Relaxed structures from a DFT study of interstitial Si at the Si core of the Frank partial of vacancy type in SiC (P63mc)

They can include metastable forms and reference structures, such as a clean host or a free molecule. Learned potentials proposed many of the starting structures, and made any amorphous part.

The defect in the dipole's cell (C360Si361, charge -1, net moment 1 μB), relaxed in r2SCAN:
721
Lattice="15.9459 -19.0004 0.0069 16.0182 19.0004 0.1043 0 0 12.3107" pbc="T T T"
C 15.936 -9.079 0.037
Si 14.176 -8.374 0.028
C 14.192 -6.495 0.049
Si 21.267 -10.882 0.054
C 21.253 -8.996 0.063
Si 19.471 -8.437 0.055
Si 24.802 -8.035 0.083
C 19.473 -6.553 0.071
C 24.805 -6.166 0.089
Si 15.977 -5.935 0.064
Si 21.227 -5.873 0.08
Si 26.526 -5.25 0.089
C 16.021 -4.065 0.091
C 21.228 -4.015 0.095
C 10.707 -3.712 0.064
Si 17.783 -3.44 0.093
Si 22.965 -3.352 0.116
Si 12.544 -3.34 0.093
C 26.496 -3.309 0.095
C 17.842 -1.567 0.116
Si 16.109 -0.936 0.129
Si 21.3 -0.91 0.109
C 16.097 0.93 0.143
Si 19.521 1.55 0.09
C 8.983 2.867 0.119
C 14.276 3.412 0.141
C 19.471 3.425 0.1
Si 10.725 3.75 0.146
Si 21.232 3.988 0.092
Si 16.015 4.059 0.122
C 10.684 5.609 0.113
Si 7.12 5.751 0.071
C 15.999 5.933 0.105
C 21.265 5.855 0.088
Si 12.453 6.378 0.111
Si 17.761 6.573 0.095
C 7.13 7.659 0.073
C 12.468 8.255 0.097
C 17.765 8.465 0.085
Si 10.66 8.685 0.095
Si 15.991 9.078 0.089
C 10.666 10.564 0.088
Si 14.182 11.549 0.085
C 14.167 13.484 0.085
C 12.679 -1.514 0.165
C 23.07 -1.485 0.181
Si 10.972 -0.869 0.22
Si 14.368 1.551 0.177
C 11.032 0.92 0.277
Si 24.283 1.222 0.295
Si 9.215 1.025 0.391
Si 6.364 0.228 1.232
C 8.002 -3.322 1.413
Si 4.473 -2.308 1.435
C 4.511 -0.358 1.363
C 16.801 -16.756 1.497
C 18.625 -14.2 1.534
C 13.239 -14.047 1.524
Si 15.036 -13.495 1.531
C 9.731 -11.108 1.531
Si 13.286 -10.833 1.547
C 7.949 -8.387 1.511
Si 11.513 -8.156 1.546
C 6.171 -5.676 1.487
Si 7.975 -5.228 1.47
C 2.65 -2.907 1.469
Si 0.823 0.319 1.465
C 6.354 2.287 1.488
Si 2.676 2.877 1.487
Si 20.411 -13.516 1.558
C 15.045 -11.576 1.554
C 20.405 -11.587 1.585
Si 18.61 -10.997 1.572
C 18.598 -9.099 1.589
C 13.265 -8.939 1.561
C 23.927 -8.743 1.62
Si 16.829 -8.461 1.582
Si 22.119 -8.305 1.608
C 16.84 -6.572 1.602
C 22.117 -6.44 1.619
C 11.518 -6.272 1.56
Si 18.606 -5.939 1.612
Si 13.336 -5.838 1.59
Si 23.87 -5.719 1.633
C 18.635 -4.067 1.63
C 13.391 -3.988 1.628
C 23.845 -3.908 1.645
Si 15.174 -3.422 1.634
Si 20.384 -3.404 1.635
Si 9.818 -3.014 1.606
Si 25.494 -2.975 1.64
C 29.134 -2.944 1.622
Si 18.706 -0.935 1.649
C 30.945 -0.315 1.605
C 25.35 0.406 1.641
Si 27.234 0.513 1.603
C 18.682 0.93 1.642
Si 22.199 1.499 1.597
C 27.382 2.505 1.614
Si 29.199 3.015 1.612
Si 8.036 3.311 1.634
C 22.082 3.362 1.624
Si 23.875 3.783 1.615
Si 18.625 4.055 1.639
C 8.029 5.223 1.622
C 23.929 5.641 1.62
C 18.629 5.934 1.631
Si 25.752 5.987 1.623
Si 9.775 6.102 1.646
Si 15.117 6.539 1.642
Si 20.405 6.512 1.622
C 9.798 7.985 1.635
Si 7.984 8.38 1.616
C 15.12 8.425 1.63
C 20.412 8.395 1.618
Si 23.995 8.723 1.621
Si 13.327 8.944 1.633
Si 18.653 9.078 1.621
C 13.321 10.843 1.624
C 18.646 10.975 1.613
Si 11.512 11.307 1.624
Si 22.207 11.414 1.609
Si 16.865 11.63 1.616
C 11.5 13.225 1.626
C 16.857 13.549 1.608
Si 13.231 14.085 1.618
Si 18.652 14.169 1.595
Si 15 16.747 1.599
C 15.255 -1.558 1.666
C 20.458 -1.543 1.65
Si 24.217 -1.111 1.666
Si 13.533 -0.916 1.7
C 13.546 0.926 1.724
Si 16.943 1.563 1.668
C 11.666 3.324 1.694
C 16.876 3.441 1.657
Si 13.396 3.993 1.677
C 13.363 5.844 1.652
C 9.945 -1.18 1.789
Si 11.813 1.509 1.789
C 8.761 -0.071 2.041
C 7.288 -0.565 2.615
Si 7.188 -2.515 2.908
Si 3.585 0.304 2.937
C 14.055 -16.702 3.045
Si 15.884 -16.105 3.041
Si 8.85 -7.854 3.05
C 8.834 -5.954 3.027
Si 5.321 -4.951 3.019
C 5.357 -3.007 2.982
C 1.75 -0.33 2.985
C 3.598 2.237 3.016
Si 5.41 2.91 3.037
C 15.919 -14.178 3.066
Si 17.717 -13.558 3.077
Si 12.383 -13.31 3.067
C 17.72 -11.639 3.105
C 12.386 -11.393 3.083
Si 15.943 -10.975 3.098
Si 21.267 -10.881 3.133
Si 10.637 -10.58 3.073
C 15.936 -9.079 3.116
C 21.254 -8.994 3.143
C 10.601 -8.685 3.079
Si 14.176 -8.374 3.107
Si 19.474 -8.434 3.134
C 14.193 -6.495 3.128
C 19.481 -6.547 3.15
Si 15.978 -5.934 3.143
Si 10.661 -5.577 3.098
C 10.707 -3.712 3.142
Si 29.989 0.344 3.14
Si 24.533 1.235 3.126
C 5.387 4.874 3.09
Si 23.066 6.338 3.149
C 21.307 10.848 3.149
Si 19.543 11.585 3.149
C 19.539 13.503 3.135
Si 15.943 14.18 3.144
C 15.931 16.107 3.131
Si 17.75 16.745 3.11
Si 24.803 -8.036 3.165
C 24.808 -6.169 3.173
Si 21.237 -5.863 3.158
Si 26.527 -5.254 3.175
C 16.022 -4.064 3.169
C 21.25 -4 3.171
Si 17.785 -3.439 3.17
Si 12.544 -3.34 3.17
Si 22.994 -3.32 3.183
C 26.498 -3.324 3.182
Si 28.179 -2.335 3.158
C 17.843 -1.567 3.181
C 12.678 -1.513 3.242
C 23.146 -1.428 3.196
Si 16.109 -0.936 3.2
Si 21.347 -0.906 3.177
C 28.094 -0.282 3.152
C 16.095 0.929 3.205
C 21.277 0.924 3.164
Si 14.367 1.552 3.246
Si 19.529 1.551 3.176
C 8.983 2.867 3.196
C 24.703 3.088 3.154
Si 26.546 3.309 3.156
C 14.276 3.412 3.216
C 19.472 3.425 3.175
Si 10.725 3.75 3.223
Si 21.23 3.996 3.154
Si 16.014 4.059 3.194
C 26.604 5.238 3.164
C 10.684 5.609 3.191
Si 7.12 5.752 3.15
C 15.999 5.933 3.18
C 21.264 5.861 3.156
Si 12.453 6.379 3.188
Si 17.761 6.574 3.168
C 7.13 7.66 3.153
C 23.072 8.212 3.156
C 12.468 8.256 3.175
C 17.764 8.466 3.161
Si 10.661 8.688 3.172
Si 21.319 8.958 3.155
Si 15.99 9.078 3.166
C 10.668 10.569 3.164
C 15.978 10.979 3.157
Si 14.18 11.551 3.16
C 14.162 13.486 3.153
Si 10.972 -0.869 3.298
C 11.031 0.92 3.354
Si 9.215 1.025 3.468
Si 6.365 0.228 4.307
C 4.512 -0.359 4.437
Si 7.974 -5.229 4.549
C 8.002 -3.322 4.491
C 2.648 -2.908 4.543
Si 4.472 -2.309 4.51
Si 0.819 0.317 4.533
C 16.796 -16.759 4.573
C 18.623 -14.201 4.612
C 13.235 -14.051 4.604
Si 15.031 -13.499 4.61
Si 20.41 -13.515 4.637
C 15.043 -11.579 4.632
C 9.732 -11.105 4.61
Si 13.284 -10.835 4.628
C 13.265 -8.94 4.64
C 7.948 -8.388 4.588
Si 11.513 -8.156 4.625
C 11.517 -6.272 4.638
C 6.17 -5.677 4.564
C 6.355 2.287 4.565
Si 2.673 2.876 4.565
C 20.405 -11.584 4.664
Si 18.609 -10.996 4.65
C 18.6 -9.096 4.667
C 23.929 -8.737 4.702
Si 16.829 -8.461 4.661
Si 22.122 -8.296 4.686
C 16.843 -6.571 4.68
C 22.123 -6.43 4.698
Si 18.611 -5.936 4.691
Si 13.336 -5.838 4.668
Si 23.874 -5.701 4.71
C 18.642 -4.064 4.708
C 13.391 -3.988 4.705
C 23.855 -3.888 4.722
Si 15.173 -3.42 4.71
Si 20.396 -3.402 4.71
Si 9.818 -3.014 4.684
Si 25.503 -2.958 4.732
C 29.147 -2.953 4.682
C 15.256 -1.556 4.74
C 20.454 -1.544 4.699
Si 24.21 -1.094 4.734
Si 18.699 -0.933 4.711
C 30.937 -0.319 4.661
C 25.292 0.447 4.737
Si 27.211 0.513 4.706
C 18.642 0.93 4.701
Si 22.125 1.539 4.732
Si 16.92 1.565 4.734
C 27.372 2.503 4.693
Si 29.191 3.01 4.693
Si 8.036 3.312 4.711
C 16.87 3.443 4.731
C 22.06 3.396 4.695
Si 23.854 3.834 4.663
Si 18.618 4.061 4.711
C 8.03 5.223 4.7
C 23.92 5.672 4.68
C 13.364 5.845 4.729
C 18.627 5.938 4.706
Si 25.75 5.992 4.705
Si 9.775 6.104 4.723
Si 15.118 6.54 4.719
Si 20.404 6.515 4.695
C 9.798 7.988 4.712
Si 7.985 8.384 4.696
C 15.12 8.425 4.708
C 20.413 8.397 4.694
Si 23.993 8.72 4.697
Si 13.328 8.946 4.711
Si 18.653 9.078 4.697
C 13.321 10.844 4.701
C 18.645 10.976 4.69
Si 11.513 11.31 4.704
Si 22.206 11.413 4.687
Si 16.864 11.63 4.693
C 11.505 13.226 4.707
C 16.854 13.549 4.682
Si 13.235 14.082 4.69
Si 18.65 14.169 4.671
Si 15.003 16.743 4.667
Si 13.534 -0.915 4.776
C 13.547 0.927 4.799
C 11.667 3.324 4.772
Si 13.396 3.994 4.753
C 9.945 -1.18 4.867
Si 11.814 1.51 4.865
C 8.761 -0.071 5.119
C 7.287 -0.564 5.692
Si 24.225 1.394 5.948
Si 7.187 -2.514 5.986
Si 3.59 0.304 6.009
C 14.05 -16.715 6.12
Si 15.881 -16.108 6.121
C 15.916 -14.182 6.144
Si 12.372 -13.322 6.147
Si 8.849 -7.856 6.128
C 8.834 -5.955 6.105
Si 5.32 -4.951 6.097
C 5.356 -3.007 6.059
C 1.76 -0.329 6.051
C 3.6 2.237 6.092
Si 5.412 2.91 6.113
Si 17.715 -13.559 6.155
C 17.718 -11.64 6.182
C 12.382 -11.4 6.162
Si 15.94 -10.979 6.176
Si 21.269 -10.875 6.212
Si 10.635 -10.582 6.153
C 15.934 -9.082 6.193
C 21.259 -8.983 6.223
C 10.6 -8.686 6.158
Si 14.176 -8.374 6.185
Si 19.477 -8.429 6.212
Si 24.802 -8.019 6.248
C 14.192 -6.495 6.205
C 19.487 -6.542 6.229
Si 15.978 -5.933 6.219
Si 21.245 -5.852 6.239
Si 10.661 -5.577 6.176
C 16.021 -4.062 6.244
C 10.707 -3.712 6.219
Si 17.783 -3.436 6.245
Si 12.544 -3.339 6.248
Si 28.215 -2.351 6.217
C 23.09 -1.436 6.234
Si 21.291 -0.904 6.232
C 28.157 -0.328 6.192
Si 30.018 0.335 6.204
C 21.141 0.929 6.211
Si 19.445 1.561 6.24
C 24.666 3.153 6.186
Si 26.514 3.28 6.229
Si 21.212 4.012 6.233
C 5.388 4.875 6.166
C 26.595 5.223 6.246
Si 7.12 5.753 6.227
C 21.257 5.869 6.236
Si 23.062 6.339 6.228
Si 17.762 6.574 6.247
C 7.13 7.661 6.23
C 23.071 8.212 6.234
C 17.766 8.466 6.239
Si 10.659 8.692 6.25
Si 21.318 8.958 6.233
Si 15.991 9.079 6.244
C 10.665 10.575 6.242
C 21.306 10.848 6.227
C 15.979 10.979 6.235
Si 14.181 11.551 6.237
Si 19.542 11.585 6.226
C 14.163 13.486 6.23
C 19.537 13.504 6.212
Si 15.944 14.181 6.22
C 15.934 16.106 6.204
Si 17.753 16.746 6.185
C 24.811 -6.143 6.255
Si 26.534 -5.243 6.258
C 21.265 -3.991 6.253
Si 23.011 -3.293 6.262
C 26.526 -3.308 6.265
C 17.842 -1.563 6.253
C 12.68 -1.513 6.32
Si 16.107 -0.933 6.275
C 16.09 0.932 6.284
Si 14.363 1.553 6.325
C 8.984 2.867 6.274
C 14.274 3.413 6.294
C 19.453 3.435 6.251
Si 10.725 3.751 6.301
Si 16.013 4.061 6.272
C 10.685 5.61 6.269
C 16 5.934 6.258
Si 12.453 6.381 6.266
C 12.466 8.259 6.253
Si 10.973 -0.869 6.376
C 11.033 0.92 6.431
Si 9.216 1.025 6.546
Si 6.364 0.228 7.385
C 4.51 -0.358 7.515
C 16.807 -16.756 7.647
C 6.17 -5.677 7.642
Si 7.974 -5.229 7.626
C 8.002 -3.322 7.568
C 2.647 -2.906 7.621
Si 4.471 -2.308 7.588
Si 0.844 0.318 7.6
C 6.355 2.287 7.642
Si 2.679 2.879 7.64
C 18.626 -14.199 7.688
C 13.218 -14.079 7.68
Si 15.022 -13.512 7.687
Si 20.412 -13.514 7.712
C 15.037 -11.587 7.709
C 20.405 -11.584 7.738
C 9.728 -11.111 7.688
Si 18.609 -10.996 7.726
Si 13.282 -10.836 7.703
C 18.599 -9.097 7.742
C 13.264 -8.941 7.717
Si 16.829 -8.461 7.736
C 7.947 -8.391 7.667
Si 11.513 -8.156 7.702
C 11.518 -6.272 7.715
Si 13.336 -5.838 7.745
C 30.992 -0.316 7.72
C 23.652 0.964 7.659
Si 21.935 1.533 7.745
Si 18.65 14.17 7.749
Si 15.018 16.747 7.746
C 23.931 -8.736 7.776
Si 22.133 -8.277 7.764
C 16.841 -6.571 7.756
C 22.149 -6.395 7.777
Si 18.607 -5.936 7.765
Si 23.912 -5.622 7.795
C 18.634 -4.064 7.781
C 13.391 -3.987 7.783
C 23.94 -3.75 7.812
Si 15.174 -3.42 7.787
Si 20.384 -3.401 7.783
Si 9.818 -3.014 7.762
C 29.156 -2.954 7.767
C 15.259 -1.554 7.819
C 20.433 -1.541 7.779
Si 18.684 -0.929 7.792
Si 23.858 -0.801 7.811
Si 27.286 0.25 7.776
C 18.625 0.936 7.796
Si 16.908 1.567 7.822
C 27.3 2.405 7.762
Si 29.16 2.961 7.767
Si 8.037 3.312 7.788
C 11.667 3.324 7.85
C 16.866 3.444 7.812
C 22.034 3.379 7.774
Si 23.838 3.813 7.752
Si 13.397 3.994 7.832
Si 18.613 4.064 7.796
C 8.03 5.223 7.777
C 23.91 5.659 7.764
C 13.364 5.845 7.807
C 18.627 5.939 7.787
Si 25.745 5.982 7.783
Si 9.776 6.105 7.801
Si 15.119 6.539 7.797
Si 20.404 6.516 7.78
C 9.798 7.989 7.79
Si 7.984 8.385 7.772
C 15.121 8.425 7.786
C 20.414 8.397 7.775
Si 23.992 8.716 7.777
Si 13.329 8.946 7.789
Si 18.654 9.078 7.776
C 13.323 10.844 7.779
C 18.645 10.976 7.768
Si 11.515 11.309 7.781
Si 22.206 11.412 7.765
Si 16.864 11.631 7.771
C 11.508 13.223 7.787
C 16.854 13.551 7.761
Si 13.239 14.081 7.772
Si 25.684 -2.825 7.862
C 9.946 -1.18 7.945
Si 13.536 -0.915 7.854
C 13.548 0.927 7.879
Si 11.814 1.51 7.944
C 25.711 -0.933 8.093
C 8.762 -0.071 8.197
C 7.287 -0.564 8.77
C 5.356 -3.006 9.137
Si 7.187 -2.514 9.063
C 1.757 -0.327 9.138
Si 3.589 0.305 9.091
C 14.073 -16.706 9.194
Si 15.894 -16.098 9.191
C 15.923 -14.176 9.22
Si 17.719 -13.556 9.23
Si 12.375 -13.32 9.22
C 12.384 -11.399 9.238
Si 10.636 -10.583 9.228
C 10.601 -8.687 9.235
Si 8.849 -7.856 9.205
C 8.834 -5.955 9.182
Si 5.32 -4.951 9.175
C 3.601 2.238 9.17
Si 5.412 2.91 9.191
C 5.389 4.875 9.243
C 17.72 -11.638 9.257
Si 15.941 -10.978 9.251
Si 21.268 -10.876 9.284
C 15.934 -9.081 9.268
C 21.257 -8.986 9.29
Si 14.176 -8.375 9.261
Si 19.474 -8.433 9.286
Si 24.802 -8.023 9.315
C 14.192 -6.495 9.282
C 19.479 -6.548 9.301
C 24.815 -6.151 9.328
Si 15.977 -5.934 9.296
Si 21.235 -5.859 9.312
Si 10.661 -5.577 9.254
C 16.02 -4.063 9.322
C 21.241 -4.004 9.32
C 10.707 -3.712 9.297
Si 17.782 -3.438 9.323
Si 12.545 -3.339 9.326
Si 22.973 -3.298 9.337
Si 28.259 -2.358 9.337
C 17.843 -1.564 9.34
Si 21.244 -0.909 9.34
C 28.359 -0.325 9.272
Si 30.11 0.337 9.271
C 21.151 0.924 9.31
Si 19.452 1.561 9.341
C 24.663 3.214 9.318
Si 26.515 3.263 9.306
C 19.454 3.434 9.335
Si 21.217 4.003 9.326
C 26.602 5.219 9.317
C 10.685 5.609 9.346
Si 7.12 5.753 9.304
C 16 5.934 9.337
C 21.26 5.862 9.321
Si 23.065 6.328 9.318
Si 12.453 6.38 9.344
Si 17.762 6.574 9.328
C 7.13 7.661 9.306
C 23.073 8.204 9.317
C 12.467 8.257 9.331
C 17.766 8.466 9.318
Si 10.66 8.69 9.328
Si 21.32 8.955 9.314
Si 15.991 9.078 9.322
C 10.667 10.572 9.321
C 21.307 10.846 9.305
C 15.98 10.979 9.313
Si 14.182 11.55 9.317
Si 19.543 11.584 9.304
C 14.164 13.487 9.313
C 19.537 13.504 9.29
Si 15.945 14.182 9.301
C 15.936 16.11 9.289
Si 17.754 16.748 9.266
Si 26.547 -5.263 9.352
C 26.557 -3.362 9.391
C 12.681 -1.513 9.398
C 23.001 -1.445 9.371
Si 16.108 -0.933 9.358
C 16.089 0.932 9.373
Si 24.167 1.474 9.36
Si 14.363 1.552 9.408
C 8.984 2.867 9.352
C 14.274 3.413 9.374
Si 10.725 3.75 9.379
Si 16.012 4.06 9.354
Si 10.974 -0.869 9.453
C 11.034 0.92 9.51
Si 9.216 1.025 9.624
Si 25.637 -0.11 9.834
Si 6.363 0.229 10.464
C 8.002 -3.322 10.646
C 4.51 -0.358 10.595
C 16.806 -16.754 10.727
C 7.947 -8.391 10.744
C 6.17 -5.677 10.72
Si 7.974 -5.229 10.703
C 2.647 -2.905 10.702
Si 4.471 -2.307 10.667
Si 0.84 0.32 10.698
C 6.354 2.287 10.72
Si 2.679 2.88 10.718
C 18.627 -14.198 10.765
C 13.244 -14.044 10.755
Si 15.038 -13.493 10.763
Si 20.412 -13.514 10.789
C 15.045 -11.575 10.787
C 20.406 -11.583 10.814
C 9.732 -11.11 10.764
Si 18.61 -10.996 10.803
Si 13.284 -10.836 10.78
C 18.599 -9.098 10.819
C 13.265 -8.94 10.794
Si 16.828 -8.462 10.813
Si 22.119 -8.302 10.84
Si 11.513 -8.156 10.779
C 16.839 -6.573 10.833
C 11.518 -6.272 10.793
Si 18.605 -5.94 10.842
Si 13.336 -5.838 10.823
Si 9.818 -3.014 10.839
C 30.981 -0.313 10.836
Si 27.518 0.508 10.808
Si 22.161 1.52 10.777
C 27.401 2.501 10.848
Si 29.216 3.023 10.843
Si 7.984 8.382 10.848
C 18.646 10.975 10.846
Si 22.206 11.412 10.842
Si 16.864 11.63 10.849
C 16.855 13.551 10.841
Si 18.65 14.171 10.828
Si 15.022 16.748 10.838
C 23.927 -8.74 10.851
C 22.114 -6.439 10.851
Si 23.864 -5.709 10.862
C 18.631 -4.069 10.86
C 13.391 -3.988 10.861
C 23.82 -3.896 10.874
Si 15.174 -3.421 10.866
Si 20.38 -3.409 10.864
Si 25.459 -2.955 10.877
C 29.171 -2.958 10.873
C 15.259 -1.556 10.9
C 20.428 -1.551 10.887
Si 13.536 -0.916 10.934
Si 18.685 -0.935 10.886
C 18.64 0.93 10.886
Si 16.919 1.565 10.908
Si 8.036 3.312 10.866
C 11.667 3.324 10.928
C 16.871 3.443 10.893
C 22.065 3.378 10.86
Si 23.856 3.82 10.876
Si 13.397 3.993 10.911
Si 18.619 4.061 10.878
C 8.03 5.223 10.854
C 23.921 5.664 10.872
C 13.364 5.844 10.885
C 18.628 5.937 10.868
Si 25.752 5.983 10.858
Si 9.775 6.103 10.878
Si 15.119 6.538 10.876
Si 20.407 6.511 10.862
C 9.798 7.987 10.867
C 15.122 8.423 10.864
C 20.414 8.395 10.854
Si 23.994 8.715 10.857
Si 13.33 8.942 10.867
Si 18.654 9.077 10.855
C 13.326 10.838 10.858
Si 11.518 11.299 10.864
C 11.519 13.205 10.874
Si 13.242 14.076 10.86
C 9.946 -1.18 11.022
Si 23.993 -1.067 10.953
C 13.549 0.927 10.961
Si 11.814 1.509 11.023
C 8.761 -0.071 11.274
C 7.287 -0.564 11.848
Si 7.187 -2.514 12.141
C 5.357 -3.006 12.215
C 1.757 -0.328 12.224
Si 3.588 0.305 12.172
C 3.6 2.238 12.249
C 14.07 -16.698 12.277
Si 15.894 -16.1 12.273
C 15.924 -14.175 12.298
Si 17.72 -13.556 12.309
Si 12.379 -13.316 12.298
C 17.722 -11.638 12.336
C 12.384 -11.397 12.316
Si 15.944 -10.974 12.33
Si 10.637 -10.581 12.305
C 10.601 -8.686 12.312
Si 8.85 -7.855 12.282
C 8.834 -5.954 12.259
Si 10.661 -5.577 12.331
Si 5.321 -4.95 12.252
Si 5.411 2.91 12.269
C 5.388 4.875 12.321
Si 17.755 16.747 12.348
Si 28.197 -2.341 12.393
C 28.185 -0.289 12.403
Si 30.043 0.346 12.382
C 21.253 0.919 12.363
C 24.696 3.053 12.387
Si 26.538 3.28 12.389
C 26.6 5.22 12.393
Si 23.067 6.334 12.401
C 23.072 8.209 12.397
Si 21.32 8.957 12.391
C 21.307 10.848 12.383
C 15.98 10.979 12.391
Si 19.543 11.585 12.382
C 19.538 13.504 12.368
Si 15.946 14.181 12.382
C 15.938 16.109 12.374
